Relaxed structures: Fm-3m TaN(100) on I4/mmm Ba2ZrO4(001)

9 cells of TaN(100) on 5 of Ba2ZrO4(001), with [01-1] along [2-10]; the film is strained by +0.4% and +0.4% in the plane and +0.1% along its normal. The learned potential PET-MAD placed the film on the substrate, for up to three pairs of terminations. DFT then relaxed up to 6 Å on each side of the interface, with the rest of the substrate held and the rest of the film rigid, and the same atoms of each slab alone.

The strained slab of Fm-3m TaN(100) alone (54 N and 54 Ta atoms), relaxed in r2SCAN+rVV10:
108
Lattice="4.1816 8.3632 0 -8.3632 4.1816 0 0 0 25.6" pbc="T T F"
N -0.987 3.584 7.008
N -3.778 4.977 7.008
N -6.566 6.371 7.013
N 0.404 6.37 7.013
N -2.38 7.767 7.008
N -5.172 9.158 7.007
N 1.796 9.157 7.007
N -0.991 10.553 7.013
N -3.775 11.948 7.007
Ta -0.296 1.493 7.402
Ta -3.071 2.892 7.402
Ta -5.861 4.28 7.4
Ta 1.109 4.277 7.4
Ta -1.688 5.674 7.402
Ta -4.462 7.075 7.402
Ta 2.505 7.073 7.401
Ta -0.285 8.46 7.4
Ta -3.082 9.859 7.402
Ta -1.028 3.551 9.324
Ta -3.826 4.94 9.326
Ta -6.61 6.34 9.326
Ta 0.36 6.342 9.326
Ta -2.422 7.731 9.324
Ta -5.22 9.121 9.325
Ta 1.751 9.122 9.325
Ta -1.033 10.522 9.326
Ta -3.815 11.913 9.324
N -0.338 1.458 9.55
N -3.12 2.852 9.551
N -5.912 4.248 9.551
N 1.057 4.249 9.55
N -1.732 5.639 9.551
N -4.515 7.033 9.55
N 2.456 7.034 9.55
N -0.337 8.43 9.551
N -3.125 9.82 9.55
N -0.964 3.595 11.527
N -3.753 4.989 11.528
N -6.537 6.377 11.529
N 0.433 6.377 11.529
N -2.358 7.777 11.527
N -5.147 9.17 11.528
N 1.822 9.17 11.528
N -0.961 10.558 11.53
N -3.752 11.958 11.527
Ta -0.258 1.515 11.859
Ta -3.042 2.91 11.86
Ta -5.831 4.297 11.861
Ta 1.139 4.297 11.861
Ta -1.652 5.697 11.859
Ta -4.436 7.092 11.86
Ta 2.534 7.091 11.86
Ta -0.255 8.478 11.861
Ta -3.046 9.879 11.859
Ta -1.282 3.384 13.812
Ta -4.07 4.778 13.812
Ta -6.857 6.172 13.812
Ta 0.112 6.172 13.812
Ta -2.676 7.566 13.812
Ta -5.464 8.96 13.812
Ta 1.506 8.96 13.812
Ta -1.282 10.353 13.812
Ta -4.07 11.747 13.812
N -0.588 1.286 14.014
N -3.376 2.68 14.014
N -6.164 4.074 14.014
N 0.805 4.074 14.014
N -1.982 5.468 14.014
N -4.77 6.862 14.014
N 2.199 6.862 14.014
N -0.588 8.256 14.014
N -3.376 9.649 14.014
N -1.243 3.448 16.019
N -4.031 4.842 16.019
N -6.819 6.236 16.019
N 0.15 6.236 16.019
N -2.637 7.63 16.019
N -5.425 9.023 16.019
N 1.544 9.023 16.019
N -1.243 10.417 16.019
N -4.031 11.811 16.019
Ta -0.549 1.355 16.267
Ta -3.337 2.749 16.267
Ta -6.125 4.143 16.267
Ta 0.845 4.143 16.267
Ta -1.943 5.537 16.267
Ta -4.731 6.931 16.267
Ta 2.239 6.931 16.267
Ta -0.549 8.325 16.267
Ta -3.337 9.719 16.267
Ta -1.312 3.373 18.187
Ta -4.1 4.767 18.187
Ta -6.887 6.161 18.187
Ta 0.082 6.161 18.187
Ta -2.706 7.555 18.187
Ta -5.493 8.948 18.187
Ta 1.476 8.948 18.187
Ta -1.312 10.342 18.187
Ta -4.1 11.736 18.187
N -0.612 1.285 18.547
N -3.399 2.679 18.547
N -6.187 4.072 18.547
N 0.782 4.072 18.547
N -2.006 5.466 18.547
N -4.793 6.86 18.547
N 2.176 6.86 18.547
N -0.612 8.254 18.547
N -3.4 9.648 18.547
